Relaxed structures from a DFT study of interstitial W at the Frank partial of interstitial type in Si (Fd-3m)

They can include metastable forms and reference structures, such as a clean host or a free molecule. Learned potentials proposed many of the starting structures, and made any amorphous part.

The defect in the dipole's cell (Si624W, charge +2, net moment 0.2 μB), relaxed in r2SCAN:
625
Lattice="20.0514 -20.3168 -0.0005 20.2121 20.3168 -0.0013 0 0 15.3992" pbc="T T T"
Si 25.354 -12.414 0.02
Si 25.367 -10.074 0.049
Si 18.654 -9.752 0.022
Si 14.128 -9.142 0.011
Si 20.904 -9.009 0.037
Si 14.147 -6.753 0.045
Si 29.983 -4.36 0.009
Si 27.652 0.543 -0.001
Si 23.337 5.931 0.042
Si 25.563 6.826 0.01
Si 18.803 9.019 0.032
Si 21.049 9.776 0.009
Si 14.333 12.386 0.028
Si 16.609 12.956 -0.001
Si 27.655 -9.565 0.088
Si 27.653 -7.189 0.086
Si 20.935 -6.656 0.069
Si 29.943 -6.712 0.051
Si 23.216 -5.975 0.081
Si 16.385 -5.888 0.065
Si 23.273 -3.592 0.114
Si 16.402 -3.511 0.11
Si 25.569 -2.887 0.119
Si 11.81 -2.803 0.118
Si 18.684 -2.733 0.112
Si 21.055 2.757 0.1
Si 23.33 3.549 0.077
Si 16.467 3.597 0.123
Si 16.506 5.972 0.088
Si 9.78 6.54 0.123
Si 18.784 6.667 0.063
Si 12.052 7.106 0.106
Si 12.049 9.481 0.083
Si 14.328 10.039 0.055
Si 18.735 -0.362 0.169
Si 25.51 -0.443 0.184
Si 21.013 0.384 0.151
Si 14.179 2.883 0.156
Si 9.76 4.145 0.173
Si 14.192 0.468 0.268
Si 11.926 -0.295 0.422
Si 29.543 0.329 1.329
Si 8.282 -1.333 1.471
Si 5.992 -1.131 1.6
Si 5.942 1.13 1.666
Si 33.575 1.138 1.729
Si 22.049 18.354 1.745
Si 19.712 -19.144 1.776
Si 6.377 -4.749 1.844
Si 8.5 -3.624 1.843
Si 35.647 -1.917 1.818
Si 33.479 -1.121 1.832
Si 3.83 1.955 1.752
Si 37.774 1.983 1.774
Si 22.114 16.014 1.841
Si 19.895 19.162 1.779
Si 24.111 -16.063 1.882
Si 17.549 -15.99 1.863
Si 19.746 -15.202 1.873
Si 26.439 -13.265 1.945
Si 13.097 -13.123 1.893
Si 19.749 -12.871 1.908
Si 15.283 -12.188 1.907
Si 21.985 -12.151 1.924
Si 15.289 -9.837 1.936
Si 10.815 -9.54 1.898
Si 10.863 -7.164 1.891
Si 33.313 -4.745 1.933
Si 35.598 -4.237 1.888
Si 31.177 3.881 1.919
Si 6.358 4.729 1.905
Si 33.329 4.881 1.876
Si 26.726 6.097 1.938
Si 28.844 7.263 1.893
Si 22.198 9.041 1.936
Si 28.889 9.639 1.89
Si 24.422 9.911 1.915
Si 17.701 12.151 1.922
Si 24.427 12.265 1.884
Si 19.934 12.886 1.897
Si 26.608 13.244 1.868
Si 19.92 15.218 1.863
Si 28.743 -10.474 2.018
Si 22.009 -9.817 1.959
Si 24.286 -9.207 1.977
Si 17.519 -8.998 1.951
Si 31.014 -7.573 2.012
Si 24.309 -6.846 2.002
Si 17.538 -6.639 1.986
Si 26.591 -6.258 2.021
Si 12.99 -6.013 1.973
Si 19.802 -5.872 1.998
Si 26.632 -3.848 2.04
Si 12.98 -3.582 2.034
Si 19.841 -3.509 2.033
Si 22.134 -2.781 2.04
Si 15.245 -2.731 2.042
Si 17.613 2.798 2.05
Si 24.494 2.781 2.009
Si 19.901 3.532 2.024
Si 26.746 3.662 1.958
Si 19.927 5.896 1.99
Si 13.119 6.183 2.036
Si 22.186 6.679 1.967
Si 15.397 6.814 2.01
Si 8.697 7.467 2.035
Si 15.416 9.178 1.981
Si 17.689 9.814 1.955
Si 10.968 10.38 2.012
Si 13.25 13.24 1.958
Si 28.999 -3.742 2.056
Si 22.159 -0.403 2.084
Si 17.593 0.423 2.103
Si 24.426 0.382 2.102
Si 10.797 3.144 2.132
Si 13.081 3.781 2.072
Si 15.323 -0.339 2.166
Si 31.406 1.634 2.281
Si 10.88 0.71 2.424
Si 29.608 -1.63 2.577
Si 8.82 -0.068 3.334
Si 5.009 -1.916 3.547
Si 7.145 1.593 3.584
Si 34.641 1.95 3.626
Si 20.732 -18.341 3.702
Si 32.108 -1.465 3.724
Si 2.847 -1.154 3.658
Si 36.768 -1.143 3.695
Si 2.821 1.159 3.677
Si 36.79 1.173 3.701
Si 18.864 18.354 3.697
Si 20.819 -16 3.793
Si 23.039 -15.269 3.809
Si 16.464 -15.213 3.792
Si 23.072 -12.957 3.847
Si 16.437 -12.887 3.827
Si 18.65 -12.088 3.838
Si 11.966 -10.174 3.832
Si 7.574 -7.67 3.799
Si 9.713 -6.517 3.807
Si 5.17 -4.204 3.76
Si 9.731 -4.128 3.791
Si 32.24 -3.837 3.849
W 30.09 0.27 3.805
Si 7.442 3.876 3.826
Si 34.507 4.252 3.784
Si 29.979 6.698 3.849
Si 32.137 7.789 3.825
Si 25.583 9.209 3.841
Si 27.741 10.282 3.82
Si 21.047 12.117 3.824
Si 23.257 12.933 3.806
Si 16.609 12.956 3.843
Si 16.625 15.274 3.808
Si 23.213 15.253 3.77
Si 18.841 16.011 3.783
Si 25.353 -12.413 3.871
Si 25.369 -10.073 3.903
Si 18.661 -9.745 3.872
Si 27.655 -9.565 3.94
Si 14.133 -9.13 3.864
Si 20.911 -9.003 3.887
Si 14.149 -6.745 3.896
Si 20.944 -6.649 3.919
Si 23.229 -5.97 3.932
Si 16.388 -5.883 3.915
Si 21.06 2.758 3.95
Si 27.948 2.978 3.914
Si 23.337 3.547 3.933
Si 29.992 4.343 3.872
Si 23.341 5.929 3.894
Si 16.505 5.973 3.937
Si 18.783 6.668 3.913
Si 25.569 6.819 3.868
Si 18.803 9.02 3.881
Si 12.049 9.481 3.942
Si 21.049 9.777 3.858
Si 14.328 10.037 3.906
Si 14.334 12.383 3.879
Si 27.659 -7.189 3.953
Si 29.954 -6.753 4.002
Si 23.291 -3.587 3.956
Si 16.404 -3.507 3.959
Si 25.603 -2.902 3.985
Si 11.809 -2.803 3.969
Si 18.686 -2.73 3.961
Si 25.578 -0.465 4.031
Si 18.741 -0.36 4.018
Si 21.021 0.385 4.004
Si 14.178 2.884 4.006
Si 16.465 3.598 3.973
Si 9.759 4.145 4.024
Si 9.78 6.54 3.976
Si 12.051 7.107 3.958
Si 29.994 -4.42 4.086
Si 14.188 0.468 4.118
Si 27.773 0.468 4.216
Si 11.922 -0.295 4.273
Si 8.28 -1.332 5.322
Si 5.99 -1.131 5.45
Si 33.595 -1.107 5.539
Si 5.937 1.13 5.515
Si 31.447 1.502 5.516
Si 19.727 -19.144 5.629
Si 35.728 -1.937 5.603
Si 33.701 1.165 5.554
Si 3.824 1.955 5.602
Si 37.795 1.988 5.631
Si 22.046 18.356 5.59
Si 19.891 19.161 5.614
Si 24.11 -16.063 5.731
Si 17.554 -15.985 5.712
Si 19.751 -15.198 5.723
Si 13.11 -13.135 5.741
Si 10.863 -7.158 5.746
Si 6.377 -4.748 5.693
Si 35.615 -4.248 5.736
Si 8.499 -3.624 5.693
Si 33.348 4.866 5.724
Si 24.427 12.265 5.733
Si 19.934 12.887 5.746
Si 26.609 13.244 5.719
Si 19.921 15.218 5.71
Si 22.114 16.018 5.687
Si 26.44 -13.264 5.796
Si 19.755 -12.866 5.759
Si 15.289 -12.188 5.757
Si 21.991 -12.145 5.775
Si 15.294 -9.837 5.786
Si 22.017 -9.809 5.81
Si 10.813 -9.533 5.757
Si 24.293 -9.192 5.828
Si 17.522 -8.996 5.801
Si 17.541 -6.637 5.835
Si 12.99 -6.01 5.825
Si 19.805 -5.87 5.846
Si 33.323 -4.729 5.763
Si 26.754 3.671 5.849
Si 31.243 3.793 5.757
Si 6.357 4.729 5.755
Si 19.927 5.896 5.838
Si 26.723 6.104 5.805
Si 22.186 6.679 5.817
Si 28.826 7.296 5.779
Si 22.199 9.041 5.785
Si 15.416 9.177 5.831
Si 28.88 9.664 5.762
Si 17.688 9.816 5.803
Si 24.422 9.909 5.764
Si 17.702 12.153 5.769
Si 13.255 13.251 5.801
Si 28.746 -10.47 5.873
Si 31.031 -7.601 5.916
Si 24.325 -6.828 5.855
Si 26.608 -6.226 5.874
Si 26.669 -3.817 5.911
Si 12.979 -3.581 5.884
Si 19.846 -3.507 5.877
Si 22.142 -2.781 5.884
Si 15.245 -2.731 5.891
Si 22.186 -0.403 5.922
Si 17.592 0.423 5.949
Si 17.613 2.797 5.897
Si 24.508 2.771 5.857
Si 19.901 3.532 5.871
Si 13.079 3.78 5.922
Si 13.118 6.182 5.888
Si 15.396 6.813 5.86
Si 8.696 7.47 5.886
Si 10.977 10.361 5.889
Si 28.958 -3.237 5.959
Si 15.323 -0.34 6.013
Si 24.469 0.366 5.96
Si 10.795 3.143 5.982
Si 29.155 -0.791 6.063
Si 10.876 0.709 6.276
Si 8.814 -0.067 7.186
Si 5.006 -1.915 7.397
Si 30.932 0.212 7.365
Si 7.137 1.593 7.435
Si 32.508 -1.553 7.526
Si 2.844 -1.154 7.506
Si 36.772 -1.14 7.527
Si 2.823 1.159 7.531
Si 34.668 1.954 7.485
Si 18.869 18.356 7.539
Si 20.736 -18.341 7.56
Si 20.823 -15.998 7.643
Si 16.473 -15.212 7.647
Si 5.17 -4.203 7.609
Si 9.729 -4.124 7.643
Si 36.81 1.176 7.559
Si 34.519 4.254 7.639
Si 23.213 15.258 7.616
Si 18.848 16.013 7.633
Si 23.042 -15.265 7.659
Si 23.078 -12.951 7.697
Si 16.44 -12.888 7.678
Si 25.359 -12.402 7.72
Si 18.653 -12.088 7.689
Si 11.966 -10.192 7.681
Si 18.661 -9.747 7.723
Si 14.131 -9.139 7.713
Si 20.91 -9.004 7.737
Si 7.57 -7.658 7.657
Si 14.149 -6.751 7.746
Si 9.711 -6.512 7.661
Si 32.256 -3.863 7.69
Si 27.954 2.855 7.746
Si 7.44 3.875 7.676
Si 29.987 4.244 7.672
Si 23.338 5.926 7.744
Si 29.993 6.627 7.679
Si 25.561 6.824 7.725
Si 32.135 7.763 7.667
Si 18.803 9.02 7.728
Si 25.578 9.216 7.696
Si 21.047 9.778 7.706
Si 27.731 10.298 7.684
Si 21.047 12.118 7.672
Si 14.339 12.388 7.723
Si 23.254 12.939 7.651
Si 16.615 12.953 7.694
Si 16.635 15.27 7.66
Si 25.378 -10.059 7.751
Si 27.666 -9.543 7.79
Si 27.668 -7.16 7.801
Si 20.941 -6.652 7.768
Si 29.942 -6.615 7.82
Si 23.223 -5.969 7.78
Si 16.387 -5.886 7.763
Si 23.277 -3.59 7.808
Si 16.403 -3.509 7.806
Si 25.568 -2.885 7.822
Si 11.809 -2.803 7.82
Si 18.685 -2.732 7.806
Si 21.024 0.382 7.839
Si 21.06 2.756 7.795
Si 23.338 3.542 7.777
Si 16.464 3.596 7.82
Si 16.505 5.97 7.785
Si 9.78 6.539 7.825
Si 18.781 6.668 7.76
Si 12.054 7.098 7.816
Si 12.055 9.469 7.806
Si 14.33 10.04 7.755
Si 29.958 -4.225 7.861
Si 25.637 -0.459 7.882
Si 18.742 -0.362 7.859
Si 27.957 0.292 7.891
Si 14.178 2.881 7.854
Si 9.758 4.144 7.874
Si 14.188 0.466 7.966
Si 11.923 -0.296 8.122
Si 8.271 -1.33 9.174
Si 5.98 -1.131 9.304
Si 31.395 1.41 9.345
Si 33.72 -1.097 9.447
Si 5.934 1.131 9.37
Si 33.677 1.17 9.389
Si 22.046 18.356 9.44
Si 19.728 -19.143 9.489
Si 6.373 -4.741 9.547
Si 8.497 -3.621 9.545
Si 35.822 -1.946 9.478
Si 3.821 1.954 9.459
Si 37.797 1.986 9.495
Si 22.118 16.017 9.539
Si 19.891 19.162 9.464
Si 24.109 -16.063 9.582
Si 17.559 -15.986 9.566
Si 19.754 -15.199 9.575
Si 26.441 -13.261 9.644
Si 13.094 -13.171 9.588
Si 19.756 -12.867 9.61
Si 15.276 -12.208 9.605
Si 21.991 -12.145 9.625
Si 15.285 -9.853 9.635
Si 10.814 -9.543 9.602
Si 17.514 -9.006 9.65
Si 10.864 -7.165 9.594
Si 33.326 -4.738 9.613
Si 35.62 -4.251 9.585
Si 31.2 3.718 9.581
Si 6.357 4.731 9.604
Si 33.322 4.82 9.57
Si 26.729 6.073 9.638
Si 28.838 7.259 9.606
Si 22.194 9.044 9.633
Si 28.888 9.637 9.6
Si 24.41 9.927 9.608
Si 17.707 12.149 9.618
Si 24.419 12.279 9.581
Si 19.938 12.887 9.596
Si 13.258 13.247 9.647
Si 26.602 13.254 9.573
Si 19.927 15.218 9.56
Si 28.746 -10.464 9.718
Si 22.017 -9.809 9.659
Si 24.293 -9.189 9.676
Si 31.013 -7.539 9.727
Si 24.319 -6.825 9.703
Si 17.534 -6.645 9.684
Si 26.601 -6.214 9.721
Si 12.991 -6.014 9.674
Si 19.797 -5.876 9.694
Si 26.643 -3.804 9.743
Si 12.981 -3.583 9.733
Si 19.834 -3.513 9.727
Si 22.123 -2.785 9.73
Si 15.247 -2.732 9.74
Si 17.61 2.796 9.745
Si 24.497 2.756 9.7
Si 19.896 3.532 9.715
Si 26.755 3.623 9.662
Si 19.922 5.896 9.686
Si 13.123 6.171 9.737
Si 22.18 6.681 9.662
Si 15.399 6.811 9.708
Si 8.698 7.474 9.734
Si 15.42 9.174 9.676
Si 17.692 9.813 9.653
Si 10.969 10.401 9.721
Si 28.922 -3.168 9.783
Si 22.167 -0.407 9.759
Si 17.593 0.421 9.794
Si 24.442 0.353 9.771
Si 10.796 3.141 9.831
Si 13.082 3.773 9.773
Si 15.324 -0.341 9.86
Si 28.873 -0.708 9.966
Si 10.88 0.708 10.124
Si 8.819 -0.068 11.034
Si 30.829 0.089 11.142
Si 4.993 -1.912 11.252
Si 7.145 1.593 11.283
Si 34.618 1.95 11.348
Si 20.726 -18.344 11.424
Si 32.509 -1.577 11.356
Si 2.826 -1.154 11.367
Si 36.816 -1.137 11.406
Si 2.815 1.159 11.389
Si 36.773 1.178 11.409
Si 18.901 18.355 11.407
Si 20.82 -16 11.497
Si 23.04 -15.267 11.511
Si 16.467 -15.218 11.495
Si 23.075 -12.953 11.547
Si 16.433 -12.895 11.527
Si 18.646 -12.093 11.538
Si 11.964 -10.201 11.527
Si 7.572 -7.665 11.499
Si 9.712 -6.514 11.506
Si 5.166 -4.199 11.463
Si 9.73 -4.126 11.491
Si 32.247 -3.877 11.535
Si 7.441 3.877 11.525
Si 29.964 4.207 11.514
Si 34.51 4.25 11.489
Si 29.992 6.6 11.518
Si 25.55 6.845 11.537
Si 32.128 7.751 11.511
Si 25.573 9.228 11.525
Si 27.737 10.289 11.519
Si 21.045 12.12 11.526
Si 16.62 12.949 11.542
Si 23.254 12.938 11.507
Si 16.641 15.265 11.507
Si 23.21 15.258 11.473
Si 18.854 16.012 11.483
Si 25.357 -12.404 11.569
Si 25.374 -10.062 11.599
Si 18.655 -9.753 11.571
Si 27.663 -9.545 11.636
Si 14.127 -9.145 11.561
Si 20.903 -9.011 11.585
Si 27.658 -7.163 11.642
Si 14.147 -6.755 11.595
Si 20.931 -6.66 11.617
Si 29.927 -6.598 11.649
Si 23.209 -5.979 11.629
Si 16.385 -5.889 11.613
Si 21.05 2.756 11.639
Si 27.898 2.853 11.603
Si 23.322 3.544 11.613
Si 23.333 5.929 11.585
Si 16.506 5.972 11.637
Si 18.783 6.668 11.612
Si 18.803 9.02 11.582
Si 12.054 9.472 11.629
Si 21.047 9.778 11.559
Si 14.333 10.032 11.599
Si 14.345 12.377 11.564
Si 29.934 -4.196 11.679
Si 23.252 -3.602 11.655
Si 16.402 -3.512 11.658
Si 25.533 -2.899 11.667
Si 11.811 -2.804 11.668
Si 18.684 -2.734 11.659
Si 25.511 -0.47 11.735
Si 18.736 -0.363 11.708
Si 21.013 0.382 11.682
Si 14.18 2.88 11.706
Si 16.467 3.597 11.671
Si 9.759 4.144 11.722
Si 9.78 6.539 11.672
Si 12.054 7.099 11.653
Si 27.757 0.291 11.763
Si 14.193 0.465 11.817
Si 11.926 -0.296 11.972
Si 8.278 -1.332 13.019
Si 5.988 -1.13 13.149
Si 31.299 1.353 13.147
Si 5.944 1.131 13.217
Si 33.595 1.155 13.241
Si 19.695 -19.144 13.347
Si 35.816 -1.946 13.331
Si 33.71 -1.111 13.285
Si 3.832 1.954 13.305
Si 22.033 18.358 13.309
Si 19.873 19.162 13.35
Si 24.111 -16.063 13.432
Si 17.545 -15.992 13.419
Si 19.743 -15.206 13.426
Si 13.083 -13.178 13.435
Si 10.814 -9.541 13.446
Si 10.864 -7.164 13.44
Si 33.341 -4.765 13.441
Si 6.376 -4.746 13.394
Si 35.626 -4.254 13.428
Si 8.499 -3.623 13.393
Si 37.753 1.979 13.356
Si 31.191 3.674 13.416
Si 33.305 4.81 13.414
Si 28.841 7.262 13.442
Si 28.89 9.638 13.442
Si 24.425 12.266 13.433
Si 26.606 13.247 13.418
Si 19.919 15.221 13.418
Si 22.112 16.018 13.394
Si 26.44 -13.263 13.493
Si 19.747 -12.875 13.46
Si 15.268 -12.214 13.453
Si 21.982 -12.155 13.474
Si 15.282 -9.857 13.484
Si 22.005 -9.821 13.508
Si 24.279 -9.208 13.526
Si 17.511 -9.008 13.499
Si 31.024 -7.584 13.527
Si 17.533 -6.647 13.535
Si 12.99 -6.014 13.522
Si 19.796 -5.877 13.546
Si 24.469 2.776 13.543
Si 26.686 3.734 13.45
Si 6.358 4.73 13.454
Si 19.926 5.895 13.538
Si 26.702 6.139 13.456
Si 22.185 6.679 13.513
Si 22.198 9.041 13.484
Si 15.417 9.178 13.53
Si 17.689 9.815 13.506
Si 24.42 9.911 13.46
Si 10.972 10.371 13.547
Si 17.702 12.153 13.475
Si 19.933 12.889 13.451
Si 13.264 13.225 13.487
Si 28.744 -10.47 13.563
Si 24.295 -6.85 13.551
Si 26.571 -6.256 13.569
Si 26.589 -3.861 13.582
Si 12.981 -3.583 13.583
Si 19.835 -3.514 13.582
Si 28.842 -3.234 13.613
Si 22.125 -2.784 13.587
Si 15.247 -2.732 13.591
Si 22.134 -0.404 13.619
Si 17.597 0.422 13.648
Si 24.389 0.367 13.635
Si 17.614 2.797 13.598
Si 19.901 3.531 13.569
Si 13.082 3.779 13.621
Si 13.12 6.18 13.585
Si 15.398 6.814 13.56
Si 8.697 7.47 13.582
Si 28.705 -0.784 13.697
Si 15.327 -0.341 13.713
Si 10.797 3.142 13.68
Si 10.881 0.709 13.973
Si 30.691 -0.186 14.779
Si 8.821 -0.07 14.882
Si 5.01 -1.916 15.098
Si 7.148 1.593 15.134
Si 32.492 -1.635 15.183
Si 2.849 -1.154 15.213
Si 2.824 1.158 15.23
Si 34.532 1.952 15.206
Si 20.736 -18.343 15.259
Si 20.82 -16.001 15.344
Si 16.452 -15.221 15.346
Si 7.573 -7.667 15.347
Si 5.17 -4.204 15.31
Si 9.731 -4.127 15.34
Si 36.727 -1.14 15.3
Si 36.704 1.178 15.267
Si 27.828 2.988 15.346
Si 29.968 4.206 15.343
Si 34.485 4.255 15.341
Si 23.213 15.254 15.321
Si 18.838 16.017 15.339
Si 18.836 18.364 15.282
Si 23.039 -15.27 15.359
Si 23.071 -12.957 15.396
Si 16.427 -12.895 15.377
Si 18.642 -12.094 15.387
Si 11.962 -10.195 15.373
Si 9.712 -6.516 15.355
Si 32.272 -3.936 15.366
Si 7.442 3.877 15.375
Si 29.993 6.601 15.36
Si 32.128 7.759 15.359
Si 25.58 9.214 15.389
Si 27.739 10.287 15.366
Si 21.047 12.117 15.375
Si 23.257 12.933 15.356
Si 16.625 15.274 15.368
